Relaxed structures from a DFT study of Ti substituting for Si at the coincidence interface of C54 TiSi2(001) with Ti-terminated TiN(111)

They can include metastable forms and reference structures, such as a clean host or a free molecule. Learned potentials proposed many of the starting structures, and made any amorphous part.

A periodic cell (N57Si83Ti119), relaxed in r2SCAN with the first 59 atoms held:
259
Lattice="11.873 4.1324 0 2.3153 12.3972 0 -0.4881 -0.3071 22.7451" pbc="T T T"
N 1.489 0.721 18.71
N 5.993 2.881 18.668
N 3.136 3.07 18.7
N 7.623 5.269 18.695
N 4.684 5.479 18.718
N 9.222 7.666 18.739
N 3.45 8.088 18.72
N 10.833 10.036 18.676
N 7.937 10.29 18.726
N 2.166 10.709 18.737
N 12.441 12.46 18.709
N 9.554 12.662 18.678
N 6.671 12.865 18.701
N 11.152 15.067 18.676
N 10.489 5.062 18.759
N 1.853 5.725 18.753
N 12.097 7.457 18.769
N 6.315 7.886 18.763
N 5.061 10.464 18.775
Ti 6.109 4.567 19.762
Ti 10.93 11.698 19.77
Ti 0.026 -0.016 19.913
Ti 4.564 2.109 19.883
Ti 1.655 2.391 19.912
Ti 8.968 4.285 19.94
Ti 7.717 6.919 19.888
Ti 4.81 7.104 19.927
Ti 12.232 9.164 19.925
Ti 9.324 9.356 19.869
Ti 3.497 9.743 19.923
Ti 8.077 11.992 19.931
Ti 5.141 12.143 19.874
Ti 12.467 14.15 19.894
Ti 9.672 14.332 19.906
Ti 3.227 4.673 19.955
Ti 10.572 6.721 20.025
Ti 1.941 7.447 19.95
Ti 6.492 9.552 20.028
Si 1.203 1.204 22.134
Si 3.486 2.709 22.093
Si 8.522 5.519 22.101
Si 6.182 6.657 22.086
Si 1.659 9.376 22.079
Si 10.833 9.557 22.088
Si 8.543 10.79 22.101
Si 3.856 11.013 22.117
Si 8.488 13.602 22.071
Si 10.798 15.091 22.109
Si 3.765 5.577 22.229
Si 1.316 6.602 22.236
Ti 6.071 3.892 22.257
Ti 1.279 3.96 22.319
Ti 10.782 3.991 22.339
Ti 3.899 8.213 22.34
Ti 8.494 8.15 22.325
Ti 6.212 12.269 22.303
Ti 10.915 12.4 22.256
Si 10.831 6.714 22.496
Si 6.184 9.599 22.482
Ti 5.415 2.26 1.525
Ti 12.552 14.642 1.495
Si 3.071 3.666 1.629
Si 7.852 3.666 1.56
Si 5.36 5.011 1.598
Si 10.119 5.038 1.644
Ti 7.795 6.402 1.592
Si 3.025 9.098 1.63
Ti 10.177 10.521 1.59
Si 3.062 11.886 1.609
Si 12.599 11.898 1.58
Si 5.345 13.272 1.592
Si 10.102 13.254 1.56
Ti 0.704 2.221 1.704
Ti 3.042 6.381 1.682
Si 5.473 7.777 1.713
Si 10.169 7.79 1.707
Si 7.802 9.136 1.709
Si 12.49 9.119 1.666
Ti 5.386 10.538 1.706
Si 7.835 11.87 1.656
Si 5.447 3.647 3.734
Si 10.243 3.614 3.672
Si 7.701 4.998 3.703
Ti 12.541 10.538 3.745
Si 10.181 11.935 3.719
Si 7.704 13.274 3.738
Si 12.504 13.268 3.671
Ti 10.111 14.663 3.682
Si 0.655 0.821 3.786
Ti 3.056 2.249 3.758
Si 0.714 3.645 3.769
Si 3.02 4.981 3.79
Ti 5.396 6.372 3.802
Ti 10.156 6.376 3.773
Si 3.083 7.774 3.797
Si 7.767 7.772 3.78
Si 5.368 9.123 3.828
Si 10.115 9.166 3.765
Ti 3.031 10.511 3.77
Ti 7.771 10.533 3.808
Si 5.429 11.951 3.804
Ti 8.996 4.343 5.722
Si 11.333 13.917 5.747
Si 8.957 7.158 5.841
Ti 11.349 8.467 5.839
Si 11.306 11.211 5.828
Si 4.304 1.591 5.918
Si 1.823 2.888 5.882
Si 6.594 2.936 5.864
Ti 4.238 4.318 5.939
Si 1.883 5.725 5.866
Si 6.657 5.717 5.919
Si 11.38 5.68 5.866
Ti 1.817 8.478 5.87
Si 8.997 9.872 5.925
Si 6.516 11.212 5.922
Ti 4.165 12.576 5.945
Ti 8.964 12.601 5.879
Si 13.652 15.331 5.887
Si 4.184 7.091 5.957
Ti 6.599 8.464 5.962
Si 4.215 9.865 5.971
Si 11.265 15.321 7.662
Si 8.947 5.735 7.761
Si 11.344 7.081 7.876
Si 11.385 9.867 7.9
Ti 1.907 4.287 7.963
Si 1.807 7.103 7.973
Si 1.708 9.861 8.002
Si 8.96 11.211 8.039
Ti 11.295 12.563 7.968
Si 9.036 13.995 8.019
Si 1.859 1.59 8.089
Si 4.169 2.89 8.086
Ti 6.648 4.303 8.097
Ti 11.274 4.315 8.051
Si 4.311 5.754 8.113
Si 6.608 7.016 8.134
Ti 4.247 8.48 8.145
Ti 9.002 8.49 8.075
Si 6.673 9.935 8.058
Si 4.078 11.214 8.113
Ti 6.565 12.607 8.07
Si 12.411 8.962 9.888
Ti 11.415 14.657 9.949
Ti 8.394 6.308 10.016
Ti 0.311 2.289 10.066
Ti 5.607 2.375 10.101
Ti 2.727 6.204 10.089
Ti 10.369 10.518 10.074
Ti 5.405 10.491 10.155
Ti 2.527 10.705 10.199
Si 9.54 12.817 10.294
Si 2.794 3.453 10.356
Si 4.92 4.894 10.415
Si 6.104 7.845 10.406
Si 10.188 8.084 10.444
Si 7.939 9.466 10.374
Si 12.684 12.392 10.36
Si 4.095 12.752 10.392
Si 10.428 4.535 10.51
Si 7.366 4.109 10.556
Si 3.697 8.439 10.626
Si 6.506 12.806 10.585
Ti 12.179 9.09 12.397
Ti 8.102 11.923 12.427
Ti 1.638 2.334 12.522
Ti 3.249 4.766 12.548
Ti 10.567 6.652 12.518
Ti 7.683 6.98 12.55
Ti 4.807 7.12 12.546
Ti 1.989 7.422 12.527
Ti 10.966 11.794 12.497
Ti 12.603 14.153 12.524
Ti 9.683 14.386 12.474
Ti 0.036 0.006 12.581
Ti 4.466 2.127 12.568
Ti 8.966 4.333 12.577
Ti 9.353 9.332 12.585
Ti 6.455 9.512 12.575
Ti 5.209 12.11 12.631
Ti 6.095 4.519 12.665
Ti 3.606 9.794 12.686
N 2.992 1.411 13.747
N 0.119 1.655 13.743
N 1.714 4.038 13.676
N 9.084 5.999 13.743
N 6.222 6.215 13.731
N 3.319 6.429 13.749
N 10.729 8.362 13.713
N 2.081 9.051 13.746
N 12.334 10.78 13.652
N 9.469 11.008 13.688
N 6.606 11.193 13.74
N 11.08 13.421 13.69
N 8.189 13.59 13.693
N 12.698 15.792 13.738
N 7.493 3.588 13.769
N 4.581 3.803 13.752
N 7.846 8.599 13.758
N 4.971 8.792 13.778
N 3.698 11.445 13.795
Ti 5.982 2.872 14.95
Ti 1.823 5.696 14.918
Ti 12.101 7.446 14.925
Ti 10.847 10.054 14.906
Ti 12.454 12.448 14.933
Ti 9.575 12.662 14.902
Ti 11.182 15.055 14.946
Ti 1.495 0.698 14.98
Ti 3.101 3.09 14.958
Ti 10.487 5.054 14.968
Ti 7.605 5.279 14.966
Ti 4.717 5.483 14.963
Ti 9.225 7.657 14.958
Ti 6.336 7.864 14.984
Ti 3.452 8.09 14.99
Ti 7.963 10.266 14.959
Ti 5.081 10.478 15.003
Ti 2.19 10.712 14.981
Ti 6.697 12.861 14.954
N 4.483 2.145 16.213
N 1.599 2.381 16.235
N 8.993 4.334 16.225
N 6.098 4.545 16.219
N 3.204 4.765 16.218
N 10.61 6.721 16.232
N 7.73 6.94 16.244
N 4.83 7.156 16.245
N 1.946 7.37 16.218
N 12.215 9.111 16.208
N 9.343 9.322 16.219
N 6.461 9.537 16.25
N 10.947 11.718 16.192
N 8.071 11.936 16.21
N 5.194 12.152 16.243
N 12.562 14.117 16.221
N 9.681 14.323 16.201
N -0.011 -0.01 16.25
N 3.572 9.759 16.254
Ti 2.984 1.426 17.497
Ti 0.111 1.66 17.531
Ti 7.493 3.607 17.469
Ti 4.59 3.824 17.478
Ti 1.72 4.046 17.516
Ti 9.106 5.996 17.518
Ti 6.208 6.217 17.492
Ti 3.334 6.422 17.51
Ti 10.726 8.387 17.504
Ti 7.824 8.6 17.527
Ti 4.956 8.827 17.549
Ti 2.054 9.041 17.505
Ti 12.332 10.778 17.472
Ti 9.446 10.985 17.463
Ti 6.569 11.204 17.524
Ti 3.683 11.435 17.511
Ti 11.063 13.393 17.466
Ti 8.19 13.602 17.479
Ti 12.684 15.789 17.518

A periodic cell (N57Si84Ti118), relaxed in r2SCAN with the first 59 atoms held:
259
Lattice="11.873 4.1324 0 2.3153 12.3972 0 -0.4881 -0.3071 22.7451" pbc="T T T"
N 1.489 0.721 18.71
N 5.993 2.881 18.668
N 3.136 3.07 18.7
N 7.623 5.269 18.695
N 4.684 5.479 18.718
N 9.222 7.666 18.739
N 3.45 8.088 18.72
N 10.833 10.036 18.676
N 7.937 10.29 18.726
N 2.166 10.709 18.737
N 12.441 12.46 18.709
N 9.554 12.662 18.678
N 6.671 12.865 18.701
N 11.152 15.067 18.676
N 10.489 5.062 18.759
N 1.853 5.725 18.753
N 12.097 7.457 18.769
N 6.315 7.886 18.763
N 5.061 10.464 18.775
Ti 6.109 4.567 19.762
Ti 10.93 11.698 19.77
Ti 0.026 -0.016 19.913
Ti 4.564 2.109 19.883
Ti 1.655 2.391 19.912
Ti 8.968 4.285 19.94
Ti 7.717 6.919 19.888
Ti 4.81 7.104 19.927
Ti 12.232 9.164 19.925
Ti 9.324 9.356 19.869
Ti 3.497 9.743 19.923
Ti 8.077 11.992 19.931
Ti 5.141 12.143 19.874
Ti 12.467 14.15 19.894
Ti 9.672 14.332 19.906
Ti 3.227 4.673 19.955
Ti 10.572 6.721 20.025
Ti 1.941 7.447 19.95
Ti 6.492 9.552 20.028
Si 1.203 1.204 22.134
Si 3.486 2.709 22.093
Si 8.522 5.519 22.101
Si 6.182 6.657 22.086
Si 1.659 9.376 22.079
Si 10.833 9.557 22.088
Si 8.543 10.79 22.101
Si 3.856 11.013 22.117
Si 8.488 13.602 22.071
Si 10.798 15.091 22.109
Si 3.765 5.577 22.229
Si 1.316 6.602 22.236
Ti 6.071 3.892 22.257
Ti 1.279 3.96 22.319
Ti 10.782 3.991 22.339
Ti 3.899 8.213 22.34
Ti 8.494 8.15 22.325
Ti 6.212 12.269 22.303
Ti 10.915 12.4 22.256
Si 10.831 6.714 22.496
Si 6.184 9.599 22.482
Ti 5.407 2.252 1.528
Ti 12.54 14.649 1.524
Si 3.063 3.662 1.63
Si 7.84 3.652 1.594
Si 5.351 4.998 1.604
Ti 7.787 6.382 1.619
Si 3.015 9.095 1.624
Ti 10.165 10.518 1.599
Si 3.05 11.89 1.618
Si 12.592 11.909 1.598
Si 5.334 13.266 1.591
Si 10.095 13.258 1.575
Ti 0.695 2.221 1.709
Si 10.113 5.032 1.669
Ti 3.033 6.377 1.678
Si 5.466 7.763 1.715
Si 10.159 7.78 1.716
Si 7.79 9.117 1.714
Si 12.482 9.123 1.67
Ti 5.376 10.533 1.704
Si 7.827 11.865 1.659
Si 5.446 3.628 3.74
Si 10.182 3.642 3.739
Si 10.159 11.936 3.743
Si 7.687 13.265 3.74
Si 12.439 13.281 3.723
Si 0.615 0.825 3.795
Ti 3.031 2.247 3.756
Si 0.675 3.648 3.77
Si 2.994 4.988 3.783
Si 7.723 4.97 3.785
Ti 5.388 6.354 3.805
Ti 10.13 6.381 3.808
Si 3.057 7.768 3.779
Si 7.776 7.759 3.813
Si 5.35 9.112 3.816
Si 10.086 9.162 3.777
Ti 3.001 10.507 3.757
Ti 7.743 10.526 3.809
Ti 12.507 10.542 3.765
Si 5.404 11.946 3.803
Ti 10.1 14.647 3.75
Ti 1.797 8.453 5.847
Ti 11.31 8.462 5.849
Si 13.627 15.347 5.848
Si 4.266 1.576 5.904
Si 1.798 2.906 5.867
Si 6.552 2.929 5.912
Ti 4.202 4.302 5.908
Ti 8.972 4.298 5.944
Si 1.838 5.709 5.873
Si 6.624 5.683 5.935
Si 11.368 5.72 5.894
Si 4.149 7.079 5.931
Si 8.896 7.058 5.93
Si 8.958 9.849 5.919
Si 4.185 9.859 5.943
Si 6.486 11.194 5.925
Si 11.266 11.241 5.877
Ti 4.141 12.572 5.945
Ti 8.921 12.594 5.89
Si 11.335 13.977 5.935
Ti 6.56 8.454 5.956
Si 1.775 9.857 7.853
Si 11.242 9.863 7.912
Ti 1.83 4.292 7.959
Ti 11.348 4.371 8.003
Si 1.762 7.072 7.995
Si 11.244 7.117 7.953
Si 8.881 11.202 8.013
Si 8.935 13.979 8.013
Si 1.834 1.626 8.064
Si 4.125 2.891 8.053
Ti 6.572 4.304 8.136
Si 4.211 5.712 8.05
Si 9.009 5.724 8.064
Si 6.482 7.018 8.077
Ti 4.14 8.477 8.109
Ti 8.9 8.461 8.089
Si 6.583 9.905 8.069
Si 4.046 11.194 8.111
Ti 6.494 12.589 8.068
Ti 11.259 12.576 8.139
Si 11.326 15.275 8.193
Si 12.357 9.116 9.864
Ti 0.45 2.441 10.091
Ti 5.455 2.432 10.098
Ti 2.804 6.173 10.083
Ti 7.81 6.239 10.147
Ti 10.122 10.429 10.094
Ti 2.135 10.83 10.083
Si 5.719 7.884 10.215
Ti 5.322 10.492 10.171
Si 9.361 12.814 10.214
Si 2.884 3.468 10.318
Si 5.136 5.151 10.344
Si 10.022 7.857 10.345
Si 7.683 3.697 10.364
Si 10.258 4.953 10.357
Si 7.823 9.132 10.387
Si 12.475 11.607 10.354
Si 3.998 12.711 10.355
Si 11.469 14.03 10.378
Si 3.405 8.54 10.572
Si 6.457 12.779 10.579
Ti 12.186 9.122 12.371
Ti 8.101 11.938 12.442
Ti 9.724 14.358 12.423
Ti 0.008 0.031 12.493
Ti 1.653 2.35 12.518
Ti 8.999 4.341 12.524
Ti 3.305 4.758 12.503
Ti 10.586 6.674 12.495
Ti 4.828 7.097 12.475
Ti 2.002 7.396 12.546
Ti 10.937 11.76 12.504
Ti 4.485 2.117 12.574
Ti 6.183 4.506 12.567
Ti 7.719 6.986 12.635
Ti 9.332 9.313 12.575
Ti 6.441 9.508 12.561
Ti 3.588 9.81 12.65
Ti 5.206 12.116 12.639
Ti 12.619 14.123 12.575
N 1.736 4.051 13.647
N 2.998 1.415 13.737
N 0.128 1.658 13.718
N 7.521 3.585 13.735
N 4.629 3.811 13.712
N 9.106 6 13.736
N 6.228 6.206 13.72
N 3.347 6.421 13.723
N 10.739 8.373 13.691
N 4.958 8.793 13.741
N 12.336 10.779 13.667
N 9.456 10.995 13.699
N 6.598 11.191 13.734
N 11.083 13.404 13.713
N 8.204 13.586 13.686
N 12.702 15.794 13.711
N 7.838 8.619 13.775
N 2.093 9.04 13.752
N 3.677 11.46 13.763
Ti 6.002 2.869 14.918
Ti 3.112 3.09 14.941
Ti 10.489 5.053 14.947
Ti 4.739 5.479 14.933
Ti 1.837 5.69 14.906
Ti 12.109 7.455 14.908
Ti 10.852 10.055 14.903
Ti 12.466 12.445 14.943
Ti 9.576 12.667 14.904
Ti 11.188 15.059 14.937
Ti 1.497 0.701 14.963
Ti 7.614 5.272 14.956
Ti 9.233 7.668 14.967
Ti 6.33 7.873 14.976
Ti 3.463 8.09 14.972
Ti 7.954 10.268 14.957
Ti 5.078 10.481 14.987
Ti 2.199 10.718 14.968
Ti 6.691 12.866 14.955
N -0.007 -0.009 16.241
N 4.492 2.148 16.202
N 1.607 2.384 16.22
N 9 4.335 16.217
N 6.105 4.542 16.203
N 3.216 4.764 16.204
N 10.617 6.721 16.223
N 7.732 6.937 16.234
N 4.834 7.151 16.235
N 1.956 7.366 16.214
N 12.222 9.11 16.202
N 9.344 9.323 16.222
N 6.457 9.537 16.247
N 3.573 9.759 16.247
N 10.948 11.716 16.194
N 8.073 11.939 16.211
N 5.191 12.154 16.235
N 12.569 14.119 16.218
N 9.688 14.324 16.196
Ti 2.986 1.428 17.494
Ti 0.115 1.662 17.522
Ti 7.496 3.607 17.46
Ti 4.594 3.823 17.469
Ti 1.724 4.046 17.51
Ti 9.108 5.995 17.516
Ti 6.21 6.217 17.487
Ti 3.338 6.42 17.503
Ti 10.73 8.385 17.503
Ti 7.823 8.599 17.527
Ti 4.955 8.827 17.543
Ti 2.057 9.041 17.502
Ti 12.337 10.776 17.472
Ti 9.446 10.983 17.463
Ti 6.567 11.204 17.52
Ti 3.684 11.436 17.506
Ti 11.065 13.393 17.465
Ti 8.191 13.604 17.475
Ti 12.685 15.789 17.512

A periodic cell (N57Si83Ti119), relaxed in r2SCAN with the first 59 atoms held:
259
Lattice="11.873 4.1324 0 2.3153 12.3972 0 -0.4881 -0.3071 22.7451" pbc="T T T"
N 1.489 0.721 18.71
N 5.993 2.881 18.668
N 3.136 3.07 18.7
N 7.623 5.269 18.695
N 4.684 5.479 18.718
N 9.222 7.666 18.739
N 3.45 8.088 18.72
N 10.833 10.036 18.676
N 7.937 10.29 18.726
N 2.166 10.709 18.737
N 12.441 12.46 18.709
N 9.554 12.662 18.678
N 6.671 12.865 18.701
N 11.152 15.067 18.676
N 10.489 5.062 18.759
N 1.853 5.725 18.753
N 12.097 7.457 18.769
N 6.315 7.886 18.763
N 5.061 10.464 18.775
Ti 6.109 4.567 19.762
Ti 10.93 11.698 19.77
Ti 0.026 -0.016 19.913
Ti 4.564 2.109 19.883
Ti 1.655 2.391 19.912
Ti 8.968 4.285 19.94
Ti 7.717 6.919 19.888
Ti 4.81 7.104 19.927
Ti 12.232 9.164 19.925
Ti 9.324 9.356 19.869
Ti 3.497 9.743 19.923
Ti 8.077 11.992 19.931
Ti 5.141 12.143 19.874
Ti 12.467 14.15 19.894
Ti 9.672 14.332 19.906
Ti 3.227 4.673 19.955
Ti 10.572 6.721 20.025
Ti 1.941 7.447 19.95
Ti 6.492 9.552 20.028
Si 1.203 1.204 22.134
Si 3.486 2.709 22.093
Si 8.522 5.519 22.101
Si 6.182 6.657 22.086
Si 1.659 9.376 22.079
Si 10.833 9.557 22.088
Si 8.543 10.79 22.101
Si 3.856 11.013 22.117
Si 8.488 13.602 22.071
Si 10.798 15.091 22.109
Si 3.765 5.577 22.229
Si 1.316 6.602 22.236
Ti 6.071 3.892 22.257
Ti 1.279 3.96 22.319
Ti 10.782 3.991 22.339
Ti 3.899 8.213 22.34
Ti 8.494 8.15 22.325
Ti 6.212 12.269 22.303
Ti 10.915 12.4 22.256
Si 10.831 6.714 22.496
Si 6.184 9.599 22.482
Ti 5.43 2.269 1.515
Ti 12.565 14.667 1.53
Si 3.087 3.683 1.616
Si 7.871 3.673 1.585
Si 5.378 5.019 1.598
Ti 7.814 6.397 1.617
Si 3.044 9.126 1.636
Ti 10.191 10.532 1.598
Si 3.073 11.909 1.626
Si 7.856 11.884 1.647
Si 12.618 11.931 1.59
Si 5.357 13.281 1.591
Si 10.121 13.272 1.576
Ti 0.718 2.24 1.716
Si 10.141 5.044 1.691
Ti 3.06 6.404 1.671
Si 5.492 7.786 1.7
Si 10.181 7.79 1.722
Si 7.814 9.133 1.715
Si 12.508 9.139 1.674
Ti 5.403 10.557 1.702
Ti 3.085 2.271 3.737
Si 5.512 3.649 3.713
Si 10.236 11.952 3.733
Si 7.75 13.289 3.711
Si 12.504 13.3 3.732
Ti 10.166 14.672 3.738
Si 0.673 0.845 3.825
Si 0.733 3.674 3.783
Si 10.259 3.654 3.77
Si 3.037 5.01 3.758
Si 7.79 4.992 3.784
Ti 5.453 6.375 3.786
Ti 10.205 6.394 3.833
Si 3.098 7.794 3.78
Si 7.858 7.771 3.811
Si 5.415 9.144 3.804
Si 10.167 9.17 3.786
Ti 3.049 10.538 3.785
Ti 7.818 10.545 3.8
Ti 12.561 10.565 3.753
Si 5.458 11.962 3.801
Si 1.92 5.768 5.84
Ti 8.995 12.626 5.846
Si 4.34 1.641 5.853
Si 1.884 2.921 5.87
Si 6.638 2.974 5.893
Ti 9.036 4.348 5.939
Ti 4.287 4.364 5.855
Si 6.7 5.731 5.942
Si 4.238 7.101 5.888
Ti 1.877 8.523 5.881
Ti 6.632 8.46 5.922
Ti 11.394 8.478 5.892
Si 9.038 9.842 5.905
Si 4.285 9.884 5.906
Si 6.592 11.215 5.903
Si 11.347 11.241 5.88
Si 11.415 14.028 5.895
Si 13.695 15.384 5.949
Si 11.456 5.732 5.964
Si 8.97 7.07 5.957
Ti 4.257 12.633 5.963
Ti 1.888 4.363 7.893
Si 4.313 2.983 7.951
Si 4.251 5.716 8.045
Si 1.83 7.103 7.957
Si 11.314 7.123 8.043
Ti 4.26 8.479 8.002
Si 6.692 9.877 8.02
Si 11.425 9.866 8.006
Si 9.036 11.221 7.959
Ti 6.618 12.648 7.972
Si 9.057 13.984 7.966
Si 1.962 1.676 8.129
Ti 6.649 4.35 8.137
Si 9.057 5.747 8.12
Si 6.581 7.104 8.092
Ti 9.009 8.49 8.097
Si 1.944 9.881 8.067
Si 4.241 11.204 8.077
Ti 11.393 12.62 8.067
Si 11.331 15.342 8.094
Ti 11.456 4.357 8.172
Si 7.903 11.958 9.917
Si 0.776 4.872 9.999
Ti 5.631 2.264 10.09
Ti 3.01 3.39 10.132
Ti 2.957 6.43 10.087
Ti 10.232 10.52 10.119
Ti 5.56 10.616 10.127
Ti 0.539 2.211 10.163
Ti 7.693 6.226 10.184
Si 5.465 7.963 10.216
Si 3.049 9.044 10.159
Ti 12.644 14.809 10.174
Si 7.908 3.56 10.323
Si 10.156 7.896 10.348
Si 10.2 13.163 10.336
Si 5.072 5.1 10.368
Si 10.135 5.089 10.367
Si 7.855 9.131 10.36
Si 3.328 11.808 10.36
Si 12.513 12.06 10.361
Si 5.706 13.252 10.392
Ti 12.162 9.08 12.417
Ti 8.072 11.925 12.399
Ti 4.456 2.138 12.545
Ti 8.989 4.324 12.538
Ti 6.182 4.503 12.538
Ti 3.27 4.792 12.518
Ti 10.579 6.663 12.518
Ti 4.854 7.078 12.493
Ti 1.972 7.422 12.519
Ti 6.429 9.493 12.519
Ti 3.559 9.851 12.477
Ti 9.693 14.37 12.504
Ti -0.094 0.011 12.562
Ti 1.627 2.367 12.599
Ti 9.337 9.305 12.574
Ti 10.948 11.736 12.557
Ti 5.128 12.119 12.564
Ti 7.733 6.961 12.667
Ti 12.543 14.086 12.664
N 2.981 1.402 13.735
N 4.616 3.819 13.7
N 1.72 4.058 13.671
N 6.222 6.194 13.73
N 3.338 6.433 13.719
N 10.719 8.366 13.721
N 4.933 8.799 13.688
N 2.099 9.047 13.717
N 12.343 10.764 13.671
N 9.437 10.993 13.701
N 6.562 11.195 13.682
N 11.037 13.386 13.746
N 8.174 13.589 13.683
N 0.106 1.651 13.755
N 7.505 3.594 13.758
N 9.102 5.993 13.764
N 7.829 8.622 13.764
N 3.643 11.447 13.752
N 12.664 15.773 13.772
Ti 5.976 2.869 14.921
Ti 3.103 3.09 14.941
Ti 4.726 5.482 14.938
Ti 1.831 5.694 14.912
Ti 12.098 7.453 14.939
Ti 3.449 8.097 14.934
Ti 10.846 10.056 14.917
Ti 7.936 10.271 14.934
Ti 5.059 10.471 14.932
Ti 9.552 12.658 14.916
Ti 6.673 12.865 14.924
Ti 1.487 0.698 14.967
Ti 10.474 5.054 14.973
Ti 7.598 5.267 14.965
Ti 9.221 7.675 14.978
Ti 6.326 7.88 14.966
Ti 2.191 10.695 14.969
Ti 12.451 12.436 14.951
Ti 11.17 15.049 14.972
N -0.013 -0.017 16.244
N 4.482 2.141 16.202
N 1.602 2.376 16.229
N 8.988 4.333 16.234
N 6.092 4.542 16.208
N 3.212 4.765 16.209
N 10.607 6.72 16.24
N 7.72 6.941 16.238
N 4.828 7.155 16.223
N 1.958 7.37 16.216
N 12.216 9.114 16.213
N 9.329 9.328 16.221
N 6.443 9.541 16.232
N 3.572 9.758 16.233
N 10.939 11.714 16.203
N 8.052 11.933 16.207
N 5.183 12.144 16.22
N 12.563 14.113 16.231
N 9.668 14.32 16.207
Ti 2.983 1.427 17.492
Ti 0.113 1.659 17.532
Ti 7.488 3.606 17.467
Ti 4.59 3.823 17.47
Ti 1.723 4.045 17.514
Ti 9.103 5.997 17.524
Ti 6.205 6.218 17.488
Ti 3.337 6.423 17.504
Ti 10.725 8.386 17.509
Ti 7.815 8.601 17.528
Ti 4.95 8.828 17.532
Ti 2.057 9.04 17.501
Ti 12.335 10.777 17.476
Ti 9.438 10.981 17.463
Ti 6.56 11.203 17.511
Ti 3.683 11.433 17.501
Ti 11.06 13.39 17.474
Ti 8.183 13.601 17.474
Ti 12.684 15.788 17.521
